Relaxed structures: amorphous SiO2/HfO2 with an oxide layer of 75% W and 25% Mg

Each slab has the added oxide between SiO2 below and HfO2 above. Learned potentials melted, quenched and relaxed it. DFT then relaxed only its middle, for up to 12 steps.

A slab (Hf24Mg2O116Si24W6), relaxed in r2SCAN:
172
Lattice="10.5 0 0 0 10.5 0 0 0 30" pbc="T T F"
O 3.506 0.895 5.143
O 6.03 0.002 5.27
O 0.724 1.404 5.293
O 8.492 1.073 5.371
O 3.828 8.836 5.582
Si 4.524 10.298 5.806
Si 2.151 1.126 6.026
O 1.508 7.546 6.144
Si 7.138 0.727 6.216
Si 9.848 1.529 6.151
O 7.426 4.479 6.199
O 4.62 3.964 6.255
O 1.972 4.996 6.352
O 9.909 5.659 6.434
O 9.697 3.078 6.557
Si 2.565 8.672 6.626
O 1.912 10.171 6.748
O 6.497 2.115 6.787
Si 0.924 6.165 6.818
O 2.488 2.455 6.922
Si 6.124 3.7 6.858
Si 3.104 3.962 6.923
Si 8.919 4.444 6.905
O 4.598 0.019 7.444
O 7.571 10.186 7.4
O 9.974 0.565 7.464
O 3.237 8.404 8.101
Si 8.942 10.105 8.282
O 6.092 4.233 8.402
O 3.309 4.565 8.388
O 0.801 6.593 8.387
O 8.658 4.427 8.524
O 9.435 8.549 8.516
O 7.041 6.619 8.644
Si 4.135 9.627 8.729
Si 7.295 5.06 9.095
Si 10.345 7.504 9.349
O 5.476 8.805 9.259
O 8.544 0.611 9.524
Si 6.007 7.359 9.695
Si 3.978 4.841 9.871
O 4.866 6.221 9.888
O 3.455 10.181 10.077
O 9.405 6.56 10.242
O 0.536 8.514 10.388
O 4.818 3.571 10.505
O 7.432 5.009 10.72
O 2.755 5.245 10.864
O 6.571 1.39 10.981
O 6.969 7.53 11.033
Si 8.185 0.931 11.065
Si 8.137 6.402 11.233
O 2.888 7.884 11.418
Si 2.979 9.497 11.51
Si 5.411 2.471 11.561
O 9.26 10.233 11.617
Si 0.154 9.398 11.71
O 1.547 10.208 11.857
Si 2.64 6.382 12.019
O 4.063 1.748 12.109
O 8.64 1.953 12.299
O 1.118 6.205 12.601
O 8.764 6.396 12.726
O 3.985 9.815 12.763
O 6.077 3.154 12.886
O 10.394 8.444 12.972
O 3.816 6.138 13.091
Si 10.307 6.879 13.29
Si 3.905 0.821 13.454
O 7.82 10.018 13.75
W 8.831 0.949 13.914
O 0.013 0.673 14.207
O 5.905 7.567 14.182
O 5.268 1.037 14.342
O 2.619 0.997 14.352
Si 4.745 6.459 14.393
O 5.744 5.11 14.611
Mg 6.093 9.505 14.562
W 5.414 3.236 14.686
Mg 7.515 6.278 14.684
O 3.718 3.322 14.845
O 10.129 6.552 14.821
O 0.511 3.425 15.033
O 8.553 4.658 15.011
O 8.209 1.729 15.384
O 3.826 6.597 15.662
Hf 1.509 1.8 15.829
W 10.167 4.809 15.809
O 1.52 8.598 16.046
O 9.275 9.298 16.238
O 6.069 2.858 16.272
O 6.767 9.718 16.392
O 7.622 7.066 16.483
O 1.108 5.726 16.583
O 0.134 1.009 16.89
Hf 2.421 7.177 16.962
O 2.56 0.407 17.194
Hf 7.271 1.326 17.263
O 2.085 3.172 17.312
W 7.962 8.581 17.319
O 9.59 4.288 17.425
Hf 0.432 9.564 17.421
O 4.172 8.57 17.519
O 5.349 0.79 17.773
W 3.956 10.223 18.079
O 9.591 8.209 18.361
O 8.013 10.435 18.472
O 1.642 8.142 18.564
O 7.663 2.656 18.686
O 2.862 5.371 18.874
O 7.097 8.152 19.044
W 2.297 3.607 19.054
O 3.653 2.467 19.273
Hf 9.432 4.551 19.439
O 0.591 2.901 19.49
O 0.443 10.154 19.627
O 7.77 5.482 19.701
O 3.677 10.246 19.826
O 0.137 5.985 19.867
Hf 0.31 7.952 20.108
Hf 7.475 9.863 20.405
O 6.059 0.83 20.515
Hf 7.278 2.481 20.62
O 5.067 6.198 20.563
Hf 6.847 6.894 20.699
Hf 0.266 1.194 20.773
O 8.711 0.957 20.91
Hf 3.185 6.007 20.909
Hf 4.095 1.444 21.022
O 2.346 4.111 20.986
O 9.027 3.485 21.117
O 8.953 8.502 21.093
O 5.452 3.165 21.194
O 2.075 7.663 21.153
O 5.945 8.721 21.185
O 2.136 1.394 21.34
O 0.334 4.992 22.741
O 3.819 4.992 22.741
O 7.324 4.991 22.737
O 0.333 10.243 22.745
O 3.828 10.241 22.749
O 7.332 10.242 22.75
O 0.333 2.465 22.944
O 3.831 2.465 22.942
O 7.335 2.466 22.939
O 0.327 7.717 22.936
O 3.827 7.716 22.942
O 7.328 7.716 22.933
Hf 2.082 3.583 23.229
Hf 5.581 3.581 23.223
Hf 9.085 3.58 23.226
Hf 2.077 8.833 23.23
Hf 5.579 8.833 23.233
Hf 9.079 8.833 23.229
Hf 0.333 0.994 24.333
Hf 3.832 0.996 24.332
Hf 7.334 0.998 24.332
Hf 0.327 6.247 24.326
Hf 3.824 6.244 24.326
Hf 7.326 6.246 24.322
O 2.078 4.953 24.703
O 5.574 4.952 24.692
O 9.078 4.955 24.693
O 2.08 10.202 24.704
O 5.581 10.203 24.706
O 9.086 10.203 24.703
O 2.084 2.145 24.76
O 5.585 2.145 24.752
O 9.082 2.146 24.759
O 2.074 7.396 24.756
O 5.579 7.393 24.754
O 9.075 7.395 24.753

A slab (Hf24Mg2O116Si24W6), relaxed in r2SCAN:
172
Lattice="10.5 0 0 0 10.5 0 0 0 30" pbc="T T F"
O 4.682 3.587 5.231
O 3.889 1.062 5.315
O 7.399 4.626 5.343
O 5.248 6.187 5.309
O 4.439 8.883 5.405
O 0.279 1.008 5.748
O 2.062 2.992 5.668
Si 5.783 4.693 5.726
O 9.86 3.636 5.919
Si 3.622 2.554 5.954
O 8.658 9.953 6.004
O 9.553 6.292 6.077
Si 5.192 7.603 6.103
Si 4.602 10.347 6.112
Si 0.587 2.57 6.24
Si 8.778 4.847 6.243
O 6.201 0.14 6.28
O 6.732 8.081 6.38
O 0.325 8.695 6.515
Si 10.162 10.208 6.545
Si 7.301 9.563 6.783
Si 10.303 7.266 7.169
O 5.727 4.439 7.319
O 4.367 7.405 7.474
O 3.867 2.398 7.574
O 4.069 10.345 7.658
O 8.222 4.952 7.79
O 1.017 6.368 7.785
O 0.714 2.523 7.855
O 10.142 0.188 8.099
O 9.318 7.638 8.413
O 7.586 9.566 8.385
Si 6.739 4.906 8.476
Si 4.22 1.172 8.6
Si 10.347 1.604 8.866
Si 4.479 6.776 8.947
Si 1.593 5.576 9.122
O 3.191 5.841 9.131
O 5.957 6.168 9.134
O 8.947 2.325 9.227
O 1.654 3.987 9.447
Si 8.574 8.673 9.358
O 5.539 1.069 9.572
O 3.077 1.587 9.676
O 7 3.869 9.717
O 4.156 8.021 9.97
Si 1.963 2.603 10.246
O 0.659 1.62 10.257
O 0.572 6.144 10.266
O 9.66 9.417 10.322
Si 8.322 3.228 10.436
O 7.709 7.75 10.365
O 1.78 9.299 10.753
Si 5.477 0.431 11.081
O 4.664 4.319 11.132
Si 3.312 8.858 11.077
O 6.645 9.86 11.312
O 4.057 10.254 11.274
O 9.137 4.221 11.352
Si 0.309 9.207 11.452
O 8.019 1.992 11.623
Si 7.111 8.364 11.716
O 2.305 3.069 11.757
O 2.328 5.72 11.919
Si 0.767 6.23 11.88
O 5.945 7.394 12.236
O 0.4 7.766 12.181
O 5.626 1.473 12.351
W 3.536 4.397 12.382
O 3.405 8.038 12.474
O 10.325 10.109 12.732
O 8.226 8.443 12.859
W 7.203 1.96 13.23
O 0.141 5.593 13.232
Si 4.653 7.288 13.176
O 6.967 3.693 13.315
Mg 9.018 4.478 13.314
O 4.326 5.747 13.504
O 3.863 3.145 13.717
Si 9.082 9.569 13.664
O 8.056 0.339 13.859
O 3.766 0.29 14.031
O 8.79 2.671 14.487
O 4.966 8.053 14.584
W 3.923 1.755 14.907
O 9.566 8.702 14.968
O 5.812 1.861 15.216
Hf 0.372 6.47 15.289
O 2.067 7.891 15.326
O 9.374 5.122 15.361
O 2.344 1.825 15.768
O 1.608 5.203 15.958
W 3.72 8.136 15.955
W 8.861 3.421 16.168
O 7.229 4.328 16.348
O 0.111 0.131 16.46
O 0.067 3.09 16.647
O 4.062 3.392 16.561
O 3.918 9.654 16.726
W 9.698 9.256 16.931
Hf 2.068 3.512 16.99
O 7.953 2.119 17.111
Hf 5.935 3.026 17.139
O 4.109 6.81 17.074
O 10.36 7.36 17.094
O 8.021 9.784 17.257
O 5.708 1.35 18.331
O 2.06 2.37 18.648
O 5.607 4.407 18.67
O 9.475 4.395 18.686
O 2.317 4.941 18.699
O 10.165 9.532 18.71
Hf 7.641 0.733 18.904
Hf 4.092 5.84 18.979
O 2.397 10.23 18.953
O 9.42 1.633 19.099
Hf 10.494 6.099 19.141
Hf 0.759 0.873 19.341
Mg 4.048 0.825 19.393
O 8.913 7.05 19.676
O 3.811 7.568 19.695
O 0.902 7.621 20.148
O 7.35 2.251 20.248
O 4.061 2.502 20.431
Hf 9.234 3.38 20.391
Hf 2.303 3.547 20.445
O 7.949 9.952 20.395
Hf 5.878 3.556 20.546
Hf 9.546 8.688 20.525
Hf 2.582 8.905 20.456
O 0.685 2.349 20.761
O 0.489 4.913 20.799
O 4.092 4.997 20.836
O 7.601 4.659 20.948
O 0.631 10.124 20.951
O 4.031 10.177 20.974
O 2.353 3.696 22.568
O 5.851 3.696 22.567
O 9.347 3.698 22.57
O 2.362 8.947 22.564
O 5.863 8.946 22.568
O 9.358 8.948 22.564
O 2.355 0.976 22.758
O 5.856 0.975 22.765
O 9.355 0.978 22.761
O 2.356 6.225 22.762
O 5.858 6.226 22.764
O 9.357 6.226 22.763
Hf 4.106 5.112 23.048
Hf 0.605 10.363 23.043
Hf 4.105 10.362 23.047
Hf 0.605 5.112 23.05
Hf 7.605 5.111 23.052
Hf 7.606 10.362 23.051
Hf 2.359 7.7 24.149
Hf 2.353 2.447 24.151
Hf 5.852 2.45 24.153
Hf 9.352 2.448 24.154
Hf 5.861 7.699 24.154
Hf 9.359 7.699 24.151
O 0.598 3.744 24.524
O 4.101 3.747 24.525
O 7.596 3.744 24.528
O 0.608 8.995 24.517
O 4.11 8.998 24.525
O 7.612 8.995 24.527
O 0.605 1.301 24.575
O 4.1 1.304 24.573
O 7.604 1.301 24.578
O 0.61 6.553 24.578
O 4.108 6.555 24.573
O 7.61 6.552 24.579

A slab (Hf24Mg2O116Si24W6), relaxed in r2SCAN:
172
Lattice="10.5 0 0 0 10.5 0 0 0 30" pbc="T T F"
O 6.337 0.711 5.24
O 6.951 3.549 5.17
O 4.456 2.57 5.541
O 8.089 6.135 5.496
O 9.718 8.455 5.553
Si 6.037 2.273 5.681
O 7.079 8.586 5.722
O 1.895 8.942 5.704
O 0.237 0.528 5.847
Si 7.242 4.876 6.142
Si 8.378 7.651 6.088
Si 0.393 9.435 6.146
O 2.039 2.406 6.177
O 3.613 6.975 6.231
O 4.548 9.423 6.211
Si 6.135 9.835 6.161
O 5.799 5.492 6.536
Si 3.227 8.515 6.559
O 9.952 2.892 6.668
Si 0.662 1.818 6.753
Si 3.451 2.865 6.796
O 3.433 4.455 7.078
Si 4.321 5.8 7.102
O 6.229 2.314 7.279
O 8.01 4.345 7.487
O 8.595 7.397 7.675
O 6.647 10.227 7.659
O 0.296 9.447 7.759
Si 8.977 3.139 7.951
O 2.76 8.645 8.133
O 3.767 2.085 8.214
Si 6.831 1.205 8.28
O 0.946 1.65 8.364
O 8.358 1.677 8.382
O 4.397 6.359 8.598
Si 1.286 8.733 8.82
O 9.993 3.815 8.995
O 0.512 7.299 8.997
Si 9.352 7.357 9.125
Si 0.852 0.905 9.841
O 6.521 1.187 9.83
Si 3.222 2.484 9.764
O 8.929 6.032 9.954
O 1.042 9.785 10.02
Si 4.983 6.17 10.097
O 8.956 8.616 10.082
O 2.438 3.87 10.152
Si 9.496 4.581 10.301
O 2.335 1.286 10.357
O 6.124 7.258 10.436
O 5.567 4.672 10.502
O 10.06 1.484 10.704
O 8.316 3.587 10.844
O 4.427 2.421 10.874
O 3.688 6.554 10.958
Mg 5.38 0.699 11.237
O 0.136 4.516 11.396
W 8.333 1.876 11.595
Si 1.683 4.126 11.616
O 8.185 0.051 11.737
Si 5.362 3.547 11.679
Si 8.783 8.987 11.653
O 5.415 9.476 11.792
Si 6.088 8.063 11.881
O 6.537 2.363 12.075
O 7.659 8.093 12.352
O 1.846 2.787 12.497
O 2.16 5.371 12.469
O 10.171 8.946 12.473
W 3.425 6.728 12.843
O 5.27 7.126 12.936
O 2.55 8.177 12.947
O 4.797 4.114 13.023
O 8.934 2.242 13.232
O 1.46 0.275 13.319
Si 1.807 1.805 13.775
Si 0.303 9.715 13.757
O 9.585 0.107 14.394
O 3.235 1.865 14.543
O 3.443 6.019 14.532
O 0.562 2.305 14.7
Si 9.574 1.673 14.785
Mg 4.307 4.191 14.925
O 0.712 8.728 14.981
O 4.26 8.208 15.728
O 8.731 2.031 16.055
O 5.759 10.451 16.069
Hf 4.235 1.334 16.204
O 5.292 2.996 16.342
O 2.684 4.487 16.338
O 5.124 5.471 16.445
Hf 3.357 6.611 16.494
O 0.903 0.323 16.777
W 0.51 9.117 16.84
O 6.794 7.937 17.003
O 7.696 4.399 17.121
O 9.318 8.928 17.132
W 5.346 8.96 17.054
O 1.696 7.64 17.209
O 0.157 3.578 17.268
O 3.615 10.295 17.441
O 2.913 2.181 17.459
W 5.987 4.415 17.674
W 1.808 3.804 17.814
Hf 8.732 2.754 18.002
O 4.133 7.518 18.143
O 6.757 2.68 18.703
O 1.851 5.374 18.673
O 6.401 5.939 18.738
O 9.893 6.778 18.668
Hf 8.083 7.522 18.782
O 0.977 9.434 18.84
O 5.816 9.548 18.759
Hf 2.457 0.625 18.913
O 4.66 4.073 19.017
O 9.481 1.399 19.258
O 1.605 2.573 19.32
Hf 2.341 7.62 19.357
O 9.332 3.977 19.606
O 8.561 9.125 19.834
O 4.035 1.213 19.977
O 3.174 9.339 20.026
Hf 5.524 2.534 20.349
Hf 9.986 5.81 20.423
Hf 5.262 6.042 20.52
O 3.389 6.473 20.495
O 8.183 6.471 20.489
Hf 10.284 9.534 20.527
Hf 0.012 2.581 20.588
Hf 5.076 9.74 20.581
O 0.767 7.726 20.896
O 0.925 0.704 21.013
O 5.912 7.886 20.991
O 6.317 0.804 21.077
O 0.828 4.344 21.148
O 6.127 4.286 21.135
O 4.958 2.533 22.71
O 10.209 2.533 22.703
O 4.959 6.033 22.71
O 10.209 6.034 22.704
O 4.96 9.532 22.71
O 10.21 9.532 22.705
O 2.237 2.528 22.905
O 7.485 2.528 22.905
O 2.237 6.028 22.904
O 7.485 6.029 22.905
O 2.238 9.528 22.902
O 7.487 9.527 22.906
Hf 1.125 0.778 23.189
Hf 6.374 0.777 23.194
Hf 1.124 4.278 23.188
Hf 6.373 4.279 23.194
Hf 1.124 7.778 23.188
Hf 6.373 7.778 23.194
Hf 3.71 2.527 24.295
Hf 8.962 2.528 24.289
Hf 3.709 6.027 24.294
Hf 8.961 6.028 24.29
Hf 3.709 9.527 24.293
Hf 8.962 9.526 24.292
O 2.565 0.778 24.716
O 5.005 0.78 24.666
O 7.817 0.778 24.717
O 10.256 0.782 24.662
O 2.564 4.279 24.716
O 5.005 4.28 24.668
O 7.816 4.279 24.716
O 10.256 4.279 24.66
O 2.564 7.778 24.715
O 5.005 7.781 24.668
O 7.816 7.777 24.718
O 10.257 7.781 24.662

A slab (Hf24Mg2O116Si24W6), relaxed in r2SCAN:
172
Lattice="10.5 0 0 0 10.5 0 0 0 30" pbc="T T F"
O 7.549 8.555 5.155
O 9.002 6.321 5.336
O 10.416 8.448 5.292
O 5.518 10.246 5.499
O 6.22 2.295 5.686
Si 8.935 7.883 5.696
O 3.552 1.296 5.796
O 8.865 1.651 5.879
O 2.024 6.709 5.949
O 2.268 9.375 5.908
O 0.997 1.225 6.025
O 8.237 4.099 6.146
O 0.493 4.634 6.095
Si 5.123 1.172 6.176
Si 1.264 8.144 6.195
Si 6.49 9.203 6.234
Si 2.34 0.419 6.43
Si 7.66 2.62 6.398
Si 9.44 5.14 6.364
Si 10.136 1.412 6.849
Si 1.809 5.321 6.815
O 3.163 4.462 7.117
O 5.609 8.139 7.089
O 8.773 8.165 7.304
O 7.305 10.165 7.282
O 9.89 0.076 7.728
O 0.75 8.021 7.744
O 5.156 1.197 7.814
O 9.471 5.821 7.842
O 10.246 2.674 7.878
O 2.434 0.303 8.04
O 7.465 2.416 8.002
Si 8.641 9.618 8.006
O 1.423 5.681 8.368
O 5.323 3.706 8.514
Si 4.047 4.688 8.509
O 4.529 6.225 8.521
Si 0.167 6.698 8.541
Si 5.025 7.752 8.565
Si 6.013 2.256 8.711
O 3.753 8.69 8.982
Si 2.9 9.966 9.309
Si 10.364 2.409 9.556
O 8.369 9.553 9.579
O 6.157 8.063 9.688
O 0.946 3.502 9.942
O 3.304 4.493 9.944
O 10.227 7.162 10.005
O 1.68 9.312 10.124
O 0.419 1.003 10.227
O 6.049 1.807 10.215
O 3.608 0.562 10.259
O 9.011 2.611 10.432
Si 7.237 8.889 10.561
Si 2.147 3.936 10.912
Si 0.875 10.249 11.142
Si 9.706 7.754 11.434
O 8.091 7.851 11.45
O 6.62 10.077 11.459
Si 6.226 1.135 11.669
Si 3.335 1.185 11.72
O 2.759 2.668 11.705
O 10.306 9.244 11.796
O 1.469 4.904 12.016
Si 8.838 2.651 12.069
O 2.067 0.209 12.295
O 7.344 2.08 12.348
O 4.78 1.151 12.451
O 9.394 4.128 12.489
O 10.154 6.703 12.544
Si 0.092 5.185 12.842
O 9.791 1.587 12.886
Mg 2.362 9.604 14.145
O 3.362 8 14.257
O 0.397 5.171 14.433
O 8.223 9.244 14.408
W 0.01 1.329 14.617
O 1.402 2.328 14.605
O 7.587 3.261 14.665
O 0.613 10.174 14.755
O 5.906 7.61 14.982
O 3.679 0.057 15.223
O 8.63 6.461 15.172
W 7.633 7.948 15.382
W 3.993 7.543 15.897
O 9.476 1.826 15.982
O 4.138 2.741 15.974
O 3.947 5.806 16.021
W 10.396 5.659 16.154
W 7.769 3.08 16.35
W 3.549 1.205 16.562
O 0.085 7.394 16.564
O 9.194 4.407 16.723
O 6.928 1.494 16.783
O 2.482 8.076 16.796
O 6.513 4.267 16.943
O 1.327 4.962 16.932
O 1.841 1.13 17.129
O 7.657 8.436 17.121
Mg 4.43 4.29 17.163
O 5.006 8.228 17.288
O 4.463 0.656 18.012
Hf 1.189 7.952 18.384
O 3.083 3.523 18.468
O 8.061 2.905 18.6
O 5.23 5.948 18.705
O 7.772 6.207 18.73
O 10.479 6.18 18.719
Hf 6.428 7.797 18.688
O 10.473 9.712 18.651
Hf 6.591 1.203 18.799
O 0.432 2.705 18.947
O 5.489 2.901 18.85
Hf 1.304 0.761 19.096
Hf 6.764 4.517 19.146
Hf 1.442 4.587 19.107
O 2.437 6.541 19.177
O 2.486 9.405 19.242
O 6.11 9.76 19.173
O 8.184 0.885 20.053
Hf 4.251 9.95 20.122
Hf 9.354 2.76 20.22
Hf 3.988 2.864 20.241
Hf 9.197 6.311 20.243
O 8.002 8.131 20.207
O 2.866 1.173 20.268
Hf 4.006 6.119 20.311
Hf 9.266 9.654 20.315
O 8.149 4.476 20.599
O 4.962 7.974 20.552
O 5.363 1.143 20.698
O 0.105 4.542 20.72
O 2.773 4.488 20.717
O 0.085 7.991 20.689
O 0.098 0.926 20.754
O 5.381 4.536 20.777
O 4.18 2.778 22.385
O 9.432 2.782 22.375
O 4.181 6.275 22.384
O 9.433 6.274 22.375
O 4.185 9.775 22.383
O 9.436 9.774 22.375
O 1.46 2.77 22.577
O 6.707 2.774 22.58
O 1.46 6.27 22.579
O 6.709 6.273 22.581
O 1.462 9.771 22.574
O 6.71 9.773 22.576
Hf 0.35 1.019 22.859
Hf 5.597 1.022 22.869
Hf 0.346 4.52 22.862
Hf 5.595 4.524 22.87
Hf 0.349 8.019 22.86
Hf 5.598 8.023 22.868
Hf 2.93 2.769 23.969
Hf 8.185 2.773 23.962
Hf 2.932 6.269 23.969
Hf 8.186 6.271 23.964
Hf 2.932 9.769 23.966
Hf 8.186 9.771 23.96
O 4.228 1.023 24.34
O 9.48 1.025 24.329
O 4.225 4.524 24.343
O 9.478 4.525 24.336
O 4.228 8.022 24.34
O 9.48 8.021 24.331
O 1.785 1.018 24.39
O 7.04 1.022 24.39
O 1.784 4.518 24.392
O 7.038 4.523 24.393
O 1.785 8.021 24.39
O 7.039 8.024 24.391

A slab (Hf24Mg2O116Si24W6), relaxed in r2SCAN:
172
Lattice="10.5 0 0 0 10.5 0 0 0 30" pbc="T T F"
O 5.884 4.93 5.195
O 6.747 2.186 5.281
O 7.482 9.965 5.347
O 4.007 6.961 5.48
O 6.456 7.503 5.493
O 4.28 2.982 5.644
O 2.08 8.963 5.688
O 2.395 1.121 5.763
O 1.711 3.65 5.847
O 1.597 6.34 5.817
Si 5.82 3.424 5.851
Si 5.43 6.338 5.923
Si 7.099 0.85 6.148
Si 2.645 7.499 6.169
O 8.898 7.745 6.206
Si 7.484 8.54 6.159
Si 2.865 2.581 6.284
O 9.919 5.189 6.267
Si 1.023 4.974 6.458
Si 1.762 10.338 6.518
O 0.201 0.15 6.847
O 5.765 0.5 7.047
Si 9.241 6.435 7.096
O 8.332 1.097 7.168
O 6.34 3.605 7.392
O 5.428 6.012 7.538
O 7.07 8.876 7.707
O 7.943 5.783 7.787
O 2.886 7.628 7.774
O 3.097 2.569 7.883
Si 9.657 0.679 7.978
O 2.472 10.2 7.962
O 1.308 4.886 8.06
Si 6.574 5.019 8.175
O 10.321 6.966 8.217
Si 6.027 9.979 8.298
Si 3.154 8.936 8.696
O 10.076 2.051 8.772
O 4.735 9.194 8.826
Si 0.527 5.815 9.103
O 9.376 10.021 9.128
O 6.531 0.45 9.489
Si 2.868 2.707 9.505
O 9.914 4.742 9.56
O 6.81 4.531 9.696
Si 10.279 3.178 9.878
O 3.426 1.303 10.101
O 2.491 8.757 10.113
O 1.37 2.985 10.152
O 1.434 6.289 10.311
O 3.678 3.894 10.363
Si 9.238 9.549 10.713
Si 7.673 3.888 10.945
Si 6.722 0.902 11.044
O 9.114 3.046 10.988
O 8.799 7.958 11.07
O 6.783 2.537 11.306
O 0.281 9.673 11.253
O 8.1 0.046 11.389
Si 1.801 9.154 11.51
Si 3.732 0.962 11.673
O 5.303 0.549 11.808
O 7.927 5.296 11.78
Si 1.348 6.301 11.936
Si 3.422 3.914 11.986
Si 8.762 6.668 12.145
O 2.744 10.288 12.17
O 2.128 4.894 12.397
O 10.299 6.149 12.362
O 1.865 7.768 12.364
O 3.284 2.346 12.455
O 4.635 4.392 12.985
O 8.13 7.234 13.551
O 9.729 9.97 13.669
O 6.894 9.646 13.898
O 8.881 2.137 14.101
O 7.134 4.391 14.506
W 8.388 9.089 14.498
Mg 1.175 4.618 14.699
O 2.141 6.381 14.685
W 4.656 3.777 14.803
O 1.787 0.462 14.85
O 9.68 4.966 14.855
W 8.634 3.55 15.142
Hf 10.387 0.825 15.156
O 2.928 3.584 15.217
O 0.187 8.007 15.231
O 5.474 2.292 15.286
Hf 6.98 6.39 15.406
O 0.325 2.8 15.611
O 5.562 7.623 15.66
O 5.116 5.097 15.826
O 8.516 10.445 15.861
O 8.272 7.926 16.006
W 1.391 7.133 16.136
O 4.448 10.333 16.536
Mg 6.195 0.808 16.558
Hf 2.426 10.418 16.582
O 1.183 5.35 16.725
O 8.138 2.989 16.789
O 2.716 8.282 16.771
O 0.258 10.312 16.898
Hf 1.563 3.31 17.248
O 7.3 5.734 17.203
Hf 5.166 8.633 17.311
O 6.879 9.487 17.526
O 2.377 1.564 17.57
Hf 9.021 9.357 17.729
O 0.234 7.671 17.846
O 6.117 1.58 18.349
O 0.016 3.372 18.334
O 3.212 4.09 18.35
O 5.402 7.009 18.637
O 8.615 0.722 18.653
Hf 7.789 2.686 18.917
O 5.926 4.232 19.045
W 7.274 6.116 19.033
O 8.312 7.544 18.957
O 8.417 4.742 19.427
O 4.667 9.416 19.452
W 4.29 4.042 19.75
Hf 0.599 7.649 19.772
O 2.475 8.059 19.92
O 10.017 9.406 19.868
Hf 5.51 0.699 20.046
O 4.184 2.363 20.347
Hf 0.098 3.879 20.251
Hf 4.404 7.576 20.335
O 9.218 2.401 20.465
O 0.795 5.826 20.515
Hf 8.921 0.414 20.62
O 3.811 5.607 20.55
O 6.844 2.146 20.678
O 1.491 2.704 20.745
O 6.533 6.274 20.707
O 7.062 9.907 20.684
O 0.08 0.729 22.316
O 5.332 0.727 22.318
O 0.076 4.217 22.326
O 5.327 4.216 22.32
O 0.079 7.715 22.316
O 5.33 7.717 22.314
O 2.605 0.72 22.507
O 7.855 0.723 22.515
O 2.601 4.216 22.52
O 7.852 4.22 22.523
O 2.601 7.713 22.505
O 7.852 7.721 22.511
Hf 1.485 2.467 22.806
Hf 6.737 2.471 22.808
Hf 1.484 5.964 22.805
Hf 6.737 5.969 22.803
Hf 1.489 9.467 22.793
Hf 6.739 9.471 22.802
Hf 4.071 0.716 23.898
Hf 9.324 0.721 23.901
Hf 4.072 4.215 23.903
Hf 9.32 4.219 23.91
Hf 4.069 7.714 23.893
Hf 9.321 7.72 23.898
O 0.113 2.466 24.28
O 2.921 2.462 24.332
O 5.361 2.469 24.277
O 8.173 2.469 24.337
O 0.111 5.971 24.277
O 2.922 5.97 24.329
O 5.36 5.968 24.27
O 8.171 5.975 24.331
O 0.112 9.471 24.261
O 2.922 9.464 24.319
O 5.36 9.468 24.265
O 8.174 9.47 24.329
